Relaxed structures from a DFT study of an O vacancy near the interface of amorphous Al2O3 on amorphous InGaZnO4

They can include metastable forms and reference structures, such as a clean host or a free molecule. Learned potentials proposed many of the starting structures, and made any amorphous part.

A reaction's end (Al52Ga20HIn20O157Zn20, charge +1), relaxed in r2SCAN:
270
Lattice="11 0 0 0 11 0 0 0 25.6374" pbc="T T T"
O 7.577 9.49 0.224
O 0.288 9.93 0.249
Ga 8.313 3.766 0.311
In 2.585 3.958 0.488
Zn 6.964 0.265 0.698
Zn 3.558 0.552 0.681
O 5.713 7.196 0.67
In 9.415 9.105 1.045
Ga 5.698 5.306 1.074
O 8.976 5.343 1.1
In 3.582 7.519 1.081
O 5.846 3.236 1.179
In 10.954 6.158 1.178
O 1.398 7.731 1.15
O 3.844 5.388 1.336
O 3.08 2.217 1.646
O 9.094 2.677 1.61
Zn 10.996 2.91 1.638
O 3.34 9.827 1.597
O 0.415 0.986 1.747
Zn 1.463 9.657 1.855
O 0.927 4.487 2.203
O 5.815 0.301 2.365
O 8.771 10.633 2.442
O 9.624 7.568 2.539
Ga 5.776 2.137 2.582
O 6.379 5.565 2.872
Zn 8.432 5.841 2.942
Ga 10.343 0.331 3.071
O 4.268 7.712 3.097
Ga 2.806 2.044 3.436
Zn 8.832 2.905 3.497
O 0.373 9.754 3.5
In 4.252 9.9 3.49
O 1.01 6.735 3.736
O 7.141 2.12 3.83
O 4.561 2.701 3.896
Zn 4.933 4.718 3.938
Ga 1.31 4.891 3.99
Ga 10.703 8.014 3.98
In 7.335 10.945 4.11
O 2.887 0.382 4.156
O 9.328 4.574 4.264
Zn 2.832 7.146 4.268
In 5.995 7.338 4.285
O 1.622 3.024 4.405
O 10.092 1.495 4.48
O 5.992 9.406 4.488
O 3.171 5.216 4.591
O 7.892 6.92 4.985
Zn 1.577 10.232 5.027
O 2.918 8.862 5.125
O 8.726 10.081 5.445
Ga 5.647 2.453 5.509
O 6.092 4.266 5.53
Zn 0.091 2.99 5.675
O 10.61 8.162 5.788
O 6.525 0.927 5.937
O 0.814 4.927 5.921
In 8.213 5.015 5.935
O 5.019 6.854 6.129
In 9.732 0.565 6.438
In 2.758 4.078 6.408
O 4.088 2.357 6.634
In 8.605 8.259 6.561
Zn 0.222 6.552 6.729
O 0.791 10.786 6.727
In 3.828 8.319 6.924
O 9.699 2.638 7.039
Zn 2.658 0.957 7.145
O 1.459 2.574 7.24
Zn 5.583 5.394 7.339
O 4.059 10.43 7.332
O 9.332 6.319 7.377
O 1.691 7.702 7.595
In 6.264 10.825 7.634
O 7.364 4.422 7.758
O 6.983 8.831 7.771
Ga 0.76 9.309 7.863
O 8.36 0.425 8.075
O 3.942 4.529 8.11
In 8.006 2.541 8.432
Ga 4.332 2.699 8.6
O 10.061 9.066 8.608
O 6.007 1.879 8.678
In 0.165 3.048 8.823
Zn 8.415 5.548 8.989
O 4.135 8.33 9.037
O 3.246 1.164 9.206
O 5.9 6.11 9.239
Ga 3.803 10.226 9.242
O 1.876 9.771 9.353
O 10.865 1.125 9.568
O 9.302 3.808 9.638
Zn 2.207 7.648 9.555
In 6.255 8.156 9.62
O 5.647 10.366 9.787
In 9.299 10.86 9.869
Ga 9.946 7.905 10.12
Zn 1.546 0.48 10.204
O 1.524 3.866 10.182
Ga 4.618 5.262 10.248
O 8.268 7.099 10.193
O 0.454 6.938 10.347
O 4.431 3.399 10.42
Zn 6.055 1.192 10.55
O 8.018 1.403 10.584
O 3.158 6.419 10.724
Ga 2.818 2.951 11.294
O 9.758 9.384 11.293
In 8.865 2.96 11.611
In 1.323 5.471 11.606
O 1.827 1.472 11.785
O 3.395 9.341 11.809
H 0.413 2.888 11.878
O 5.393 5.886 11.944
Zn 7.428 6.343 11.922
Ga 4.242 7.49 11.94
O 5.912 8.45 11.955
O 5.164 1.204 12.235
O 10.754 3.467 12.296
O 8.144 4.669 12.436
Zn 4.996 10.297 12.428
O 2.811 4.25 12.58
Ga 9.809 8.834 13.069
O 8.295 7.704 13.179
Ga 0.703 1.06 13.279
Ga 2.329 9.06 13.334
Zn 4.391 4.872 13.424
O 0.581 8.201 13.358
O 0.448 5.544 13.521
O 3.281 7.301 13.469
Ga 5.972 2.013 13.646
O 7.854 2.181 13.558
Ga 6.722 8.428 13.778
O 5.926 3.814 13.987
O 6.278 10.186 14.047
O 1.65 10.673 13.972
Al 7.78 4.083 14.067
Al 0.087 3.946 14.168
O 1.11 2.52 14.305
Al 0.651 6.894 14.584
O 9.487 9.826 14.551
In 9.398 1.002 14.72
O 9.435 3.753 14.868
O 7.5 5.574 15.057
O 3.212 9.18 15.098
O 5.787 7.598 15.226
O 4.187 5.676 15.334
Al 3.691 7.466 15.312
O 5.394 1.452 15.351
O 2.005 6.719 15.645
O 10.24 7.178 15.576
Al 2.063 10.376 15.725
Al 6.232 10.919 15.661
O 3.132 3.392 15.841
Al 5.874 5.696 15.858
O 0.711 4.277 15.996
Al 9.894 8.924 16.025
Al 1.468 2.509 16.081
Al 2.504 5.031 16.081
Al 8.681 6.465 16.077
O 7.886 0.325 16.169
O 2.3 0.984 16.314
Al 4.654 2.745 16.409
O 8.254 8.223 16.386
O 0.512 9.628 16.371
O 10.619 1.884 16.521
Al 9.818 3.53 16.7
O 5.795 4.092 16.777
O 5.583 9.738 16.79
Al 6.579 8.217 16.947
O 8.958 5.119 17.212
O 8.109 2.784 17.257
O 3.985 7.63 17.287
O 6.69 6.391 17.382
O 2.767 10.123 17.65
Al 7.314 4.296 17.652
Al 7.948 1.118 17.761
O 2.534 5.214 17.847
Al 4.235 9.28 17.842
O 4.354 1.912 17.916
Al 2.678 1.055 18.147
O 1.602 2.6 18.057
Al 1.007 9.567 18.096
Al 2.773 6.863 18.362
O 10.362 3.512 18.509
O 6.533 0.512 18.635
Al 10.935 1.778 18.601
O 1.414 7.935 18.573
O 10.236 9.087 18.596
O 9.371 0.788 18.74
Al 1.195 4.3 18.677
O 6.788 8.498 18.724
O 0.936 0.207 18.816
O 0.155 5.743 18.912
Al 9.496 5.04 19.234
Al 7.241 6.782 19.166
O 8.978 6.825 19.34
Al 10.731 7.432 19.298
O 7.5 4.731 19.352
Al 5.164 1.5 19.467
O 4.581 9.331 19.628
Al 9.504 10.294 19.671
Al 6.415 9.96 19.8
O 3.384 0.875 19.874
O 3.495 6.727 19.966
O 0.488 1.921 20.429
O 1.914 4.245 20.368
O 5.982 6.386 20.359
O 6.017 2.795 20.457
O 8.02 10.178 20.529
Al 1.002 0.208 20.717
Al 6.18 4.619 20.799
Al 4.875 7.759 20.757
O 5.602 0.343 20.876
O 2.091 9.763 20.853
O 9.802 4.706 20.963
O 0.136 7.476 21.026
Al 3.787 10.466 20.95
Al 2.981 5.475 21.091
O 10.474 10.38 21.092
Al 1.32 2.992 21.489
O 6.229 8.775 21.467
O 4.414 4.573 21.65
Al 6.622 1.654 21.826
Al 0.088 5.782 21.838
Al 1.688 8.182 21.789
O 3.639 8.255 22.014
O 1.858 6.287 22.183
Al 7.613 9.617 22.154
O 8.286 2.341 22.26
O 7.211 4.857 22.313
Al 8.89 4.191 22.401
O 1.021 0.489 22.534
O 2.722 2.455 22.501
O 0.472 3.979 22.653
O 3.894 10.937 22.762
Al 4.169 3.367 22.923
Al 10.633 10.255 22.879
O 7.006 0.104 23.022
O 9.086 9.084 23.003
O 5.633 2.393 23.136
O 9.815 5.94 23.113
Al 2.494 0.857 23.31
O 0.793 8.876 23.288
O 5.044 6.446 23.617
Al 4.16 7.914 23.645
Al 6.599 5.765 23.715
Al 9.299 7.466 23.773
Al 5.368 10.835 23.758
Al 8.718 1.725 23.883
O 10.02 0.543 24.197
O 9.33 3.547 24.215
O 7.598 7.171 24.203
Al 0.114 3.954 24.342
O 5.371 9.128 24.261
O 4.079 3.485 24.69
O 2.841 8.05 24.776
O 2.162 0.544 24.971
Al 5.729 2.648 25.029
Al 1.059 8.408 25.024
O 6.709 4.615 25.106
O 5.212 0.817 25.246
O 7.517 1.961 25.193
O 1.006 5.167 25.233
O 10.284 7.676 25.241
Al 6.568 8.225 25.208
O 0.606 2.595 25.355
Al 0.458 0.761 25.507

A reaction's end (Al52Ga20HIn20O157Zn20, charge +1), relaxed in r2SCAN:
270
Lattice="11 0 0 0 11 0 0 0 25.6374" pbc="T T T"
O 7.575 9.49 0.225
O 0.284 9.929 0.248
Ga 8.306 3.753 0.302
In 2.581 3.96 0.49
Zn 6.95 0.259 0.694
Zn 3.554 0.546 0.674
O 5.703 7.201 0.657
In 9.414 9.104 1.045
Ga 5.698 5.314 1.062
O 8.98 5.337 1.06
In 3.583 7.525 1.082
O 1.4 7.73 1.142
O 5.853 3.239 1.176
In 10.957 6.155 1.158
O 3.846 5.391 1.339
O 3.098 2.212 1.641
O 9.084 2.676 1.616
Zn 10.987 2.914 1.639
O 3.336 9.831 1.607
O 0.411 0.988 1.744
Zn 1.46 9.651 1.851
O 0.93 4.493 2.184
O 5.815 0.296 2.366
O 9.635 7.554 2.526
O 8.772 10.616 2.464
Ga 5.767 2.129 2.57
O 6.392 5.59 2.851
Zn 8.43 5.837 2.891
Ga 10.349 0.325 3.07
O 4.286 7.729 3.101
Ga 2.823 2.035 3.429
Zn 8.829 2.899 3.506
O 0.376 9.747 3.496
In 4.25 9.912 3.5
O 1.035 6.738 3.73
O 7.13 2.113 3.831
O 4.572 2.701 3.896
Zn 4.952 4.728 3.913
Ga 1.33 4.896 3.974
Ga 10.71 7.999 3.971
In 7.356 10.956 4.138
O 2.887 0.387 4.187
O 9.323 4.592 4.224
Zn 2.855 7.147 4.28
In 6.008 7.371 4.292
O 1.626 3.029 4.354
O 10.084 1.481 4.478
O 5.984 9.45 4.526
O 3.192 5.214 4.575
O 7.906 6.979 4.978
Zn 1.567 10.211 5.036
O 2.927 8.86 5.139
Ga 5.712 2.475 5.49
O 6.127 4.293 5.485
O 8.723 10.086 5.492
Zn 0.126 2.958 5.626
O 10.632 8.156 5.776
O 0.84 4.913 5.911
In 8.215 5.075 5.884
O 6.674 1.017 6.027
O 5.035 6.87 6.13
In 2.799 4.065 6.386
In 9.758 0.545 6.471
O 4.171 2.36 6.628
In 8.641 8.268 6.593
Zn 0.258 6.547 6.716
O 0.793 10.762 6.736
In 3.838 8.32 6.942
O 9.754 2.619 7.001
Zn 2.752 0.945 7.097
O 1.511 2.521 7.152
O 4.13 10.425 7.32
Zn 5.586 5.425 7.351
O 9.358 6.327 7.352
O 1.708 7.69 7.615
O 7.371 4.481 7.71
In 6.318 10.838 7.67
O 7.023 8.844 7.811
Ga 0.781 9.302 7.89
O 3.967 4.527 8.081
O 8.406 0.472 8.176
In 8.023 2.593 8.285
Ga 4.378 2.713 8.609
O 10.081 9.066 8.631
O 6.082 1.923 8.738
In 0.253 3.022 8.752
Zn 8.421 5.588 8.951
O 3.285 1.167 9.146
O 4.154 8.341 9.051
Ga 3.834 10.238 9.237
O 5.909 6.11 9.269
O 1.908 9.773 9.349
O 9.354 3.819 9.491
O 10.899 1.158 9.614
Zn 2.209 7.608 9.585
In 6.262 8.164 9.65
O 5.673 10.399 9.806
In 9.334 10.898 9.966
O 1.615 3.866 10.062
Ga 9.969 7.897 10.137
Zn 1.594 0.491 10.189
O 8.289 7.082 10.204
Ga 4.627 5.262 10.288
O 4.449 3.404 10.42
O 0.45 6.889 10.372
Zn 6.14 1.235 10.584
O 3.162 6.395 10.747
O 8.108 1.357 10.925
Ga 2.804 2.951 11.271
O 9.773 9.363 11.318
In 9.2 3.067 11.445
In 1.209 5.316 11.621
O 2.06 1.364 11.786
O 3.361 9.329 11.807
Zn 7.436 6.307 11.912
Ga 4.206 7.484 11.95
O 5.882 8.452 11.942
O 5.408 5.884 11.987
O 5.145 1.196 12.22
O 10.943 3.48 12.296
O 8.129 4.571 12.362
Zn 4.958 10.293 12.397
O 2.828 4.235 12.573
H 7.877 1.361 12.687
Ga 0.754 1.193 13.136
Ga 9.797 8.814 13.091
O 8.268 7.691 13.173
Ga 2.285 9.086 13.33
Zn 4.393 4.873 13.43
O 0.558 8.199 13.395
O 3.27 7.325 13.491
O 7.744 1.803 13.56
O 0.422 5.552 13.584
Ga 5.835 1.983 13.687
Ga 6.688 8.422 13.763
O 1.554 10.703 13.938
O 5.99 3.77 13.971
Al 7.779 4.163 14.026
O 6.229 10.172 14.05
Al 0.043 3.907 14.089
O 1.096 2.511 14.345
Al 0.626 6.902 14.623
O 9.468 9.807 14.57
In 9.509 0.947 14.786
O 9.357 3.647 14.813
O 7.486 5.614 15.026
O 3.148 9.2 15.105
O 5.759 7.605 15.232
O 4.173 5.67 15.319
Al 3.664 7.482 15.308
O 5.348 1.443 15.399
O 10.219 7.187 15.629
O 1.99 6.72 15.673
Al 1.997 10.412 15.679
Al 6.233 10.913 15.662
O 3.106 3.396 15.856
Al 5.855 5.716 15.859
O 0.64 4.252 16.028
Al 1.444 2.505 16.102
Al 2.466 5.029 16.079
Al 8.643 6.487 16.105
Al 9.867 8.93 16.067
O 7.884 0.3 16.189
O 2.29 0.985 16.328
Al 4.62 2.753 16.45
O 8.221 8.242 16.395
O 0.481 9.661 16.38
O 10.601 1.858 16.538
Al 9.815 3.523 16.683
O 5.781 4.099 16.765
O 5.559 9.747 16.795
Al 6.547 8.23 16.949
O 8.93 5.096 17.178
O 8.092 2.764 17.258
O 3.973 7.635 17.285
O 6.692 6.397 17.366
Al 7.303 4.27 17.645
O 2.748 10.134 17.689
Al 7.927 1.103 17.771
O 2.518 5.208 17.845
Al 4.213 9.287 17.845
O 4.324 1.929 17.954
O 1.577 2.59 18.071
Al 1.002 9.572 18.097
Al 2.655 1.042 18.165
Al 2.756 6.861 18.351
O 10.333 3.502 18.51
O 6.506 0.509 18.646
Al 10.908 1.775 18.623
O 1.393 7.929 18.559
O 10.214 9.082 18.581
Al 1.174 4.295 18.669
O 6.763 8.492 18.727
O 0.906 0.205 18.83
O 9.348 0.785 18.757
O 0.135 5.734 18.902
Al 9.479 5.028 19.23
Al 7.223 6.777 19.157
O 7.483 4.726 19.34
O 8.962 6.816 19.314
Al 10.716 7.425 19.283
Al 5.141 1.494 19.488
O 4.567 9.329 19.634
Al 9.492 10.284 19.672
Al 6.397 9.957 19.805
O 3.36 0.868 19.899
O 3.48 6.727 19.959
O 0.466 1.918 20.443
O 1.898 4.244 20.363
O 5.967 6.379 20.352
O 6.004 2.792 20.463
O 8.007 10.164 20.527
Al 0.987 0.203 20.723
Al 6.166 4.614 20.796
Al 4.864 7.755 20.752
O 5.59 0.338 20.89
O 2.068 9.752 20.851
O 9.783 4.707 20.96
O 0.117 7.469 21.014
Al 3.765 10.447 20.96
Al 2.967 5.473 21.082
O 10.459 10.373 21.095
Al 1.31 2.993 21.487
O 6.217 8.767 21.473
O 4.399 4.571 21.647
Al 6.614 1.652 21.827
Al 0.074 5.779 21.831
Al 1.67 8.175 21.782
O 3.629 8.26 22.008
O 1.845 6.288 22.174
Al 7.602 9.611 22.154
O 8.276 2.339 22.255
O 7.2 4.854 22.308
Al 8.879 4.187 22.399
O 1.012 0.479 22.538
O 2.709 2.455 22.505
O 0.46 3.981 22.646
O 3.88 10.932 22.768
Al 4.157 3.366 22.922
Al 10.621 10.248 22.88
O 7.006 0.104 23.024
O 9.075 9.08 23.006
O 5.621 2.388 23.136
O 9.806 5.937 23.112
Al 2.483 0.856 23.311
O 0.78 8.867 23.284
O 5.036 6.451 23.605
Al 4.156 7.922 23.638
Al 6.589 5.767 23.707
Al 9.293 7.463 23.773
Al 5.362 10.841 23.752
Al 8.709 1.717 23.876
O 10.011 0.538 24.197
O 9.323 3.54 24.207
O 7.591 7.17 24.2
Al 0.107 3.953 24.336
O 5.37 9.134 24.255
O 4.072 3.487 24.69
O 2.841 8.061 24.775
O 2.153 0.545 24.972
Al 5.723 2.652 25.026
Al 1.057 8.409 25.019
O 6.698 4.614 25.096
O 5.208 0.818 25.245
O 7.512 1.961 25.19
O 1.011 5.167 25.216
O 10.281 7.677 25.238
Al 6.566 8.23 25.201
O 0.596 2.597 25.354
Al 0.45 0.762 25.506

A reaction's end (Al52Ga20HIn20O157Zn20, charge +1), relaxed in r2SCAN:
270
Lattice="11 0 0 0 11 0 0 0 25.6374" pbc="T T T"
O 7.58 9.493 0.225
Ga 8.312 3.77 0.318
O 0.292 9.933 0.25
In 2.583 3.956 0.494
Zn 6.971 0.27 0.701
Zn 3.566 0.55 0.688
O 5.711 7.194 0.666
In 9.418 9.106 1.049
Ga 5.697 5.306 1.08
O 8.975 5.346 1.107
In 3.582 7.518 1.084
O 5.85 3.239 1.181
In 10.956 6.159 1.186
O 1.399 7.734 1.151
O 3.844 5.389 1.333
O 9.095 2.677 1.612
Zn 10.996 2.91 1.645
O 3.345 9.824 1.599
O 3.091 2.215 1.651
O 0.421 0.987 1.751
Zn 1.468 9.658 1.857
O 0.932 4.484 2.2
O 5.819 0.302 2.362
O 8.778 10.635 2.442
O 9.63 7.568 2.54
Ga 5.778 2.136 2.583
O 6.378 5.561 2.876
Zn 8.434 5.84 2.954
Ga 10.351 0.327 3.077
O 4.27 7.705 3.1
Ga 2.815 2.036 3.44
Zn 8.836 2.9 3.502
O 0.379 9.75 3.502
In 4.256 9.891 3.495
O 1.014 6.724 3.732
O 7.144 2.116 3.831
O 4.568 2.696 3.903
Zn 4.942 4.711 3.954
Ga 1.315 4.88 3.993
Ga 10.711 8.008 3.981
In 7.343 10.94 4.109
O 2.893 0.374 4.161
O 9.333 4.567 4.268
Zn 2.836 7.134 4.27
In 5.998 7.331 4.292
O 1.619 3.013 4.392
O 10.091 1.488 4.484
O 6.002 9.399 4.477
O 3.175 5.204 4.596
O 7.899 6.91 4.981
Zn 1.584 10.219 5.033
O 2.924 8.848 5.131
O 8.734 10.068 5.441
Ga 5.665 2.443 5.513
O 6.108 4.256 5.538
Zn 0.1 2.969 5.679
O 10.62 8.149 5.787
O 6.543 0.913 5.937
O 0.819 4.91 5.921
In 8.22 5.007 5.942
O 5.028 6.839 6.135
In 9.736 0.546 6.443
In 2.765 4.063 6.414
O 4.107 2.347 6.634
In 8.615 8.251 6.562
Zn 0.229 6.536 6.728
O 0.793 10.766 6.729
In 3.828 8.294 6.935
Zn 2.682 0.939 7.133
O 9.716 2.609 7.055
O 1.472 2.541 7.214
O 4.081 10.404 7.321
Zn 5.596 5.378 7.35
O 9.34 6.316 7.376
O 1.696 7.679 7.6
In 6.281 10.819 7.64
O 7.384 4.412 7.771
O 6.987 8.821 7.766
Ga 0.768 9.293 7.866
O 8.376 0.41 8.091
O 3.952 4.514 8.111
In 8.032 2.537 8.461
Ga 4.348 2.683 8.604
O 10.066 9.048 8.602
O 6.028 1.867 8.674
In 0.199 2.994 8.825
Zn 8.451 5.533 8.991
O 4.137 8.316 9.053
O 3.26 1.14 9.177
O 5.885 6.096 9.245
Ga 3.816 10.214 9.227
O 1.887 9.739 9.351
O 10.912 1.085 9.608
O 9.368 3.823 9.628
Zn 2.182 7.609 9.565
In 6.254 8.14 9.61
O 5.656 10.361 9.799
In 9.311 10.86 9.887
O 1.598 3.821 10.111
Ga 9.94 7.875 10.097
Zn 1.592 0.441 10.235
Ga 4.591 5.247 10.241
O 8.253 7.085 10.191
O 0.423 6.874 10.345
O 4.449 3.382 10.42
Zn 6.099 1.205 10.554
O 8.062 1.452 10.582
O 3.127 6.391 10.734
Ga 2.828 2.917 11.289
O 9.743 9.351 11.278
In 9.004 2.983 11.615
In 1.23 5.321 11.576
O 2.047 1.341 11.832
O 3.343 9.366 11.829
O 5.375 5.887 11.943
Zn 7.396 6.309 11.904
Ga 4.204 7.474 11.922
O 5.858 8.459 11.95
O 5.187 1.206 12.227
O 10.86 3.305 12.363
O 8.159 4.664 12.421
Zn 4.978 10.31 12.389
O 2.802 4.226 12.568
Ga 0.559 1.478 12.979
Ga 9.754 8.784 13.037
O 8.245 7.705 13.184
Ga 2.291 9.034 13.322
Zn 4.365 4.869 13.417
O 0.556 8.189 13.354
O 0.411 5.541 13.508
O 3.28 7.316 13.477
Ga 5.967 2.032 13.639
O 7.837 2.199 13.572
Ga 6.657 8.427 13.752
O 5.912 3.834 13.989
Al 7.777 4.086 14.05
O 6.277 10.194 14.036
O 1.343 10.647 14.017
Al 0.067 3.936 14.135
H 0.425 10.324 14.144
O 1.126 2.53 14.349
O 9.655 9.871 14.505
Al 0.628 6.875 14.578
In 9.389 1.084 14.715
O 9.425 3.743 14.881
O 7.493 5.585 15.041
O 3.166 9.237 15.042
O 5.756 7.614 15.219
O 4.172 5.691 15.338
Al 3.68 7.489 15.303
O 5.397 1.467 15.352
O 1.99 6.74 15.636
O 10.221 7.186 15.574
Al 6.239 10.934 15.645
Al 5.866 5.697 15.841
Al 2.057 10.38 15.802
O 3.13 3.409 15.86
O 0.695 4.293 16.021
Al 9.894 8.935 16.01
Al 1.469 2.518 16.093
Al 2.494 5.047 16.083
Al 8.651 6.481 16.08
O 7.902 0.313 16.157
O 2.322 0.998 16.315
O 8.242 8.27 16.34
Al 4.656 2.759 16.41
O 0.505 9.629 16.407
O 10.625 1.889 16.535
Al 9.841 3.553 16.699
O 5.798 4.107 16.779
O 5.567 9.758 16.774
Al 6.573 8.244 16.927
O 8.951 5.127 17.207
O 8.117 2.778 17.253
O 3.964 7.659 17.271
O 6.707 6.424 17.351
Al 7.324 4.284 17.645
O 2.759 10.121 17.642
Al 7.956 1.112 17.753
O 2.529 5.233 17.849
O 4.361 1.927 17.922
Al 4.241 9.296 17.851
O 1.604 2.61 18.064
Al 0.995 9.57 18.136
Al 2.684 1.079 18.159
Al 2.772 6.878 18.364
O 10.361 3.522 18.515
O 6.538 0.513 18.631
Al 10.932 1.788 18.605
O 1.411 7.94 18.593
O 10.236 9.095 18.629
O 9.373 0.791 18.745
Al 1.189 4.315 18.674
O 6.781 8.515 18.707
O 0.943 0.221 18.823
O 0.146 5.753 18.916
Al 7.234 6.794 19.149
Al 9.489 5.048 19.236
O 7.495 4.74 19.339
O 8.969 6.835 19.335
Al 10.722 7.437 19.313
Al 5.174 1.507 19.468
O 4.578 9.339 19.631
Al 9.501 10.307 19.688
Al 6.416 9.968 19.803
O 3.391 0.88 19.873
O 3.499 6.737 19.965
O 5.982 6.394 20.347
O 0.486 1.932 20.434
O 1.911 4.256 20.366
O 6.025 2.801 20.458
O 8.017 10.184 20.536
Al 0.999 0.221 20.729
Al 6.181 4.626 20.795
Al 4.875 7.763 20.763
O 5.606 0.349 20.875
O 2.086 9.773 20.851
O 9.797 4.716 20.965
O 0.127 7.483 21.038
Al 3.786 10.471 20.956
Al 2.982 5.483 21.087
O 10.471 10.397 21.106
Al 1.321 3.005 21.491
O 6.229 8.779 21.464
O 4.414 4.578 21.643
Al 6.625 1.66 21.831
Al 0.087 5.787 21.844
Al 1.684 8.19 21.794
O 3.638 8.27 22.014
O 1.86 6.297 22.18
Al 7.611 9.62 22.161
O 8.288 2.347 22.265
O 7.21 4.865 22.31
Al 8.889 4.2 22.406
O 1.026 0.498 22.543
O 2.724 2.466 22.501
O 0.472 3.991 22.655
O 3.895 10.947 22.764
Al 4.171 3.377 22.923
Al 10.633 10.264 22.891
O 7.002 0.108 23.023
O 9.085 9.089 23.009
O 5.634 2.402 23.136
O 9.811 5.944 23.117
Al 2.498 0.87 23.317
O 0.794 8.884 23.292
O 5.043 6.451 23.6
Al 4.159 7.919 23.645
Al 6.596 5.769 23.716
Al 9.297 7.471 23.778
Al 5.368 10.839 23.762
Al 8.725 1.736 23.889
O 10.023 0.549 24.203
O 9.333 3.553 24.219
O 7.595 7.176 24.204
Al 0.116 3.96 24.347
O 5.372 9.132 24.261
O 4.078 3.489 24.69
O 2.841 8.051 24.777
O 2.168 0.55 24.976
Al 5.729 2.653 25.03
Al 1.06 8.41 25.028
O 6.708 4.618 25.105
O 5.213 0.823 25.247
O 7.519 1.966 25.194
O 1.007 5.173 25.235
O 10.284 7.679 25.243
Al 6.569 8.23 25.213
O 0.61 2.6 25.357
Al 0.464 0.764 25.514
